Relaxed structures: Pmc21 ScAlN2(110) [wurtzite (10-10)] on I23 Bi12SiO20(110)

2 cells of ScAlN2(110) on 1 of Bi12SiO20(110), with [1-1-1] along [1-1-1]; the film is strained by +5.0% and +2.1% in the plane and −4.5% along its normal. The learned potential PET-MAD placed the film on the substrate, for up to three pairs of terminations. DFT then relaxed up to 6 Å on each side of the interface, with the rest of the substrate held and the rest of the film rigid, and the same atoms of each slab alone.

The interface (28 Al, 36 Bi, 56 N, 60 O, 28 Sc and 3 Si atoms), relaxed in r2SCAN+rVV10:
211
Lattice="8.7209 0 0 -2.907 8.2222 0 0 0 53.76" pbc="T T F"
Bi 3.47 3.193 6.904
O 1.594 1.888 7.197
O 2.06 4.567 7.503
O 1.916 7.924 7.587
O -1.049 3.575 7.722
Bi 2.667 0.115 8.055
Bi 6.585 5.397 8.099
O 4.858 4.258 8.248
O 3.645 1.928 8.694
Bi 0.708 3.273 8.71
Bi 2.714 6.467 8.825
O 5.262 7.287 8.962
Bi 5.87 1.79 9.188
O 0.634 5.914 9.346
O 1.657 0.064 10.115
O 8.099 1.466 10.224
O 6.916 5.017 10.184
Si 5.796 8.161 10.217
O 2.391 8.221 10.284
O 5.286 2.652 11.058
Bi -0.099 6.056 11.279
Bi 5.056 4.82 11.354
Bi 2.805 1.995 11.586
O 5.399 7.436 11.637
O 0.613 4.079 11.853
O 2.278 6.166 12.101
Bi 2.863 8.155 12.396
Bi -0.752 2.686 12.602
O 3.639 0.459 12.75
O 6.441 4.747 12.938
O 1.147 1.623 13.042
O 3.534 3.505 12.989
Bi -1.986 7.75 13.743
Bi 2.155 4.822 13.841
O 4.054 5.734 14.542
O 7.941 0.389 14.595
O -0.579 3.543 14.645
O 2.127 7.695 14.834
Bi 5.69 4.297 14.981
Bi 3.827 1.306 15.187
O 2.127 0.138 15.507
O 6.546 6.062 15.695
O 2.357 3.333 16.005
Bi 3.828 7.388 16.005
Bi -0.044 2.27 16.212
Bi -0.044 6.019 16.328
O 6.546 1.701 16.49
O 4.054 0.866 17.352
O -0.535 4.111 17.352
Si 2.907 4.111 17.352
O 4.557 4.111 17.352
O 2.357 5.667 17.352
O -0.579 6.739 18.214
Bi 5.69 1.965 18.376
Bi 2.155 0.715 18.492
O 2.357 3.333 18.699
Bi 5.69 6.071 18.699
O 3.534 8.193 19.009
O -0.579 2.051 19.197
Bi -0.044 4.044 19.517
Bi 2.155 6.797 19.723
O 6.546 4.57 19.87
O 3.534 0.635 20.058
O -2.28 7.616 20.11
O 4.054 5.734 20.162
Bi 3.828 3.639 20.863
Bi 7.969 0.711 20.961
O 1.147 1.623 21.663
O 2.127 4.5 21.715
O 2.328 7.654 21.766
O -0.78 3.584 21.954
Bi 2.783 0.186 22.102
Bi 6.734 5.417 22.308
O 5.064 4.213 22.588
O 3.618 1.96 22.852
Bi 0.967 3.311 23.114
O 5.066 7.47 23.201
Bi 2.783 6.474 23.41
Bi 5.684 1.819 23.468
O 0.619 5.887 23.54
O -1.303 8.046 24.334
O 5.07 0.011 24.514
O 6.8 5.105 24.526
Si 5.792 8.141 24.503
O -0.485 1.494 24.59
O 5.279 2.603 25.404
Bi -0.33 6.198 25.381
O 0.437 4.07 25.583
O 5.396 7.381 25.916
Bi 5.123 4.836 26.028
Bi 3.441 1.595 26.166
Bi -0.722 2.687 26.511
O 3.684 3.389 27.355
O 6.72 4.555 27.353
Bi 3.798 8.171 27.386
O 4.186 0.197 27.502
Bi 1.984 4.666 27.616
O 1.041 2.377 27.704
O 3.756 6.095 27.907
Sc 6.923 4.549 29.432
N 4.779 8.173 29.365
Sc 3.93 0.241 29.533
Al 1.013 2.464 29.538
N 1.934 4.12 29.641
Al 3.958 6.479 29.709
N 5.17 1.825 29.905
N -0.566 6.149 29.85
N -0.689 2.882 30.196
Sc 3.892 3.366 30.248
N 2.108 1.142 30.31
N 2.278 6.94 30.344
Sc -1.997 7.586 30.259
Al 6.88 1.382 30.412
N 5.117 5.191 30.363
Al 1.061 5.521 30.553
Al 2.462 1.48 32.198
N 3.453 3.092 32.236
Al 5.389 5.558 32.235
N -2.373 7.199 32.235
N 6.793 0.993 32.303
Sc -0.425 3.34 32.25
Sc 2.539 7.523 32.301
N 0.896 5.057 32.378
N 3.601 0.131 33.042
N 0.831 1.875 33.04
Sc 5.271 2.415 33.005
N 3.736 5.98 33.042
Sc -0.543 6.539 33.021
Al 8.4 0.373 33.135
N 6.506 4.218 33.065
Al 2.566 4.477 33.132
Al 3.913 0.437 34.954
N 4.926 2.039 35.02
Sc 1.07 2.347 35.005
N 2.376 4.099 34.994
Al 6.82 4.548 34.954
N -0.888 6.151 35.02
Sc 3.977 6.458 35.005
N 5.283 8.21 34.994
N 2.275 0.848 35.8
Sc 6.749 1.413 35.815
N -0.761 3.215 35.825
N 5.181 4.959 35.8
Sc 0.935 5.524 35.815
N 2.146 7.326 35.825
Al 4.004 3.463 35.865
Al -1.81 7.574 35.865
Al -0.507 3.563 37.72
Al 2.4 7.674 37.72
N 6.32 1.054 37.787
Sc 2.464 1.361 37.772
N 3.77 3.113 37.76
N 0.506 5.165 37.787
Sc 5.371 5.473 37.772
N -2.044 7.224 37.76
Sc 8.143 0.428 38.582
N 0.633 2.229 38.592
Al 5.398 2.478 38.631
N 6.575 3.974 38.567
Sc 2.329 4.539 38.582
N 3.54 6.34 38.592
Al -0.416 6.589 38.631
N 0.761 8.085 38.567
Sc 3.857 0.376 40.538
N 5.163 2.128 40.527
Al 0.887 2.577 40.487
Sc 6.764 4.487 40.538
N -0.65 6.239 40.527
Al 3.794 6.688 40.487
N 7.713 0.068 40.554
N 1.899 4.179 40.554
N -0.752 2.988 41.334
Sc 3.723 3.553 41.349
N 2.155 7.099 41.334
Sc -2.091 7.664 41.349
N 2.027 1.244 41.359
Al 6.792 1.492 41.398
N 4.934 5.355 41.359
Al 0.978 5.603 41.398
Al 2.312 1.555 43.234
Al 5.218 5.666 43.234
N 6.592 1.098 43.296
N 3.335 3.163 43.324
Sc -0.527 3.45 43.336
N 0.778 5.209 43.296
N -2.479 7.274 43.324
Sc 2.38 7.561 43.336
N 3.437 0.219 44.049
Sc 5.176 2.517 44.04
N 6.344 4.33 44.049
Sc -0.637 6.628 44.04
Al 8.225 0.483 44.12
N 0.699 1.939 44.099
Al 2.411 4.594 44.12
N 3.606 6.05 44.099
N 8.004 0.093 46.034
Al 3.715 0.503 45.994
N 2.189 4.204 46.034
Al 6.622 4.614 45.994
N 4.777 2.098 46.06
Sc 0.929 2.416 46.105
N -1.037 6.209 46.06
Sc 3.836 6.527 46.105
Al 3.905 3.649 46.518
Al -1.909 7.76 46.518
N -0.985 3.198 46.592
N 1.922 7.309 46.592
N 2.106 0.897 46.843
Sc 6.651 1.558 46.812
N 5.013 5.008 46.843
Sc 0.837 5.669 46.812

The strained slab of Pmc21 ScAlN2(110) [wurtzite (10-10)] alone (28 Al, 56 N and 28 Sc atoms), relaxed in r2SCAN+rVV10:
112
Lattice="8.7209 0 0 -2.907 8.2222 0 0 0 30.72" pbc="T T F"
Sc 4.002 0.356 6.743
N 1.985 4.068 6.709
Sc 6.909 4.468 6.743
N 4.892 8.179 6.709
N 5.184 1.919 6.976
Al 1.075 2.57 7.025
N -0.63 6.03 6.976
Al 3.982 6.681 7.025
Sc 3.811 3.465 7.44
Sc -2.003 7.576 7.44
N 2.163 1.13 7.507
N -0.68 2.876 7.481
N 5.07 5.241 7.507
N 2.227 6.987 7.481
Al 6.898 1.347 7.555
Al 1.084 5.458 7.555
Al 2.464 1.479 9.418
N 3.44 3.092 9.445
Al 5.372 5.59 9.418
N -2.374 7.203 9.445
N 6.715 0.983 9.499
Sc -0.426 3.39 9.495
N 0.901 5.094 9.499
Sc 2.481 7.501 9.495
N 3.579 0.135 10.241
N 0.81 1.879 10.219
Sc 5.261 2.429 10.196
N 6.486 4.246 10.241
N 3.717 5.99 10.219
Sc -0.553 6.54 10.196
Al 8.357 0.378 10.304
Al 2.543 4.489 10.304
Al 3.891 0.453 12.138
Al 6.798 4.564 12.138
N 8.167 0.004 12.178
N 4.903 2.055 12.205
Sc 1.047 2.363 12.189
N 2.353 4.115 12.178
N -0.911 6.166 12.205
Sc 3.954 6.474 12.189
N 2.252 0.864 12.985
Sc 6.726 1.429 13
N -0.783 3.231 13.01
Al 3.981 3.479 13.049
N 5.159 4.975 12.985
Sc 0.913 5.54 13
N 2.123 7.342 13.01
Al -1.832 7.59 13.049
N 3.747 3.129 14.945
Al -0.53 3.579 14.905
N -2.067 7.24 14.945
Al 2.377 7.69 14.905
N 6.297 1.07 14.971
Sc 2.441 1.377 14.956
N 0.483 5.181 14.971
Sc 5.348 5.488 14.956
Sc 8.12 0.444 15.767
N 0.61 2.245 15.777
Al 5.375 2.494 15.816
N 6.553 3.99 15.752
Sc 2.306 4.555 15.767
N 3.517 6.356 15.777
Al -0.439 6.605 15.816
N 0.738 8.101 15.752
N 7.691 0.084 17.738
Sc 3.835 0.392 17.723
N 5.141 2.144 17.711
Al 0.864 2.593 17.671
N 1.877 4.195 17.738
Sc 6.742 4.503 17.723
N -0.673 6.255 17.711
Al 3.771 6.704 17.671
N 2.004 1.26 18.543
N -0.775 3.004 18.518
Sc 3.7 3.569 18.533
N 4.911 5.371 18.543
N 2.132 7.115 18.518
Sc -2.114 7.68 18.533
Al 6.769 1.508 18.582
Al 0.955 5.619 18.582
Al 2.289 1.571 20.419
Al 5.196 5.682 20.419
N 6.569 1.114 20.48
N 3.312 3.179 20.509
Sc -0.549 3.465 20.52
N 0.756 5.225 20.48
N -2.502 7.29 20.509
Sc 2.357 7.577 20.52
N 3.414 0.235 21.233
Sc 5.154 2.533 21.225
N 6.321 4.346 21.233
Sc -0.66 6.644 21.225
Al 8.202 0.499 21.305
N 0.676 1.955 21.284
Al 2.388 4.61 21.305
N 3.583 6.066 21.284
N 7.981 0.108 23.218
Al 3.692 0.519 23.178
N 4.754 2.114 23.244
N 2.167 4.22 23.218
Al 6.599 4.63 23.178
N -1.06 6.225 23.244
Sc 0.906 2.432 23.289
Sc 3.813 6.543 23.289
Al 3.883 3.665 23.702
Al -1.931 7.776 23.702
N -1.008 3.214 23.776
N 1.899 7.325 23.776
N 2.083 0.913 24.028
Sc 6.628 1.574 23.997
N 4.99 5.024 24.028
Sc 0.815 5.685 23.997
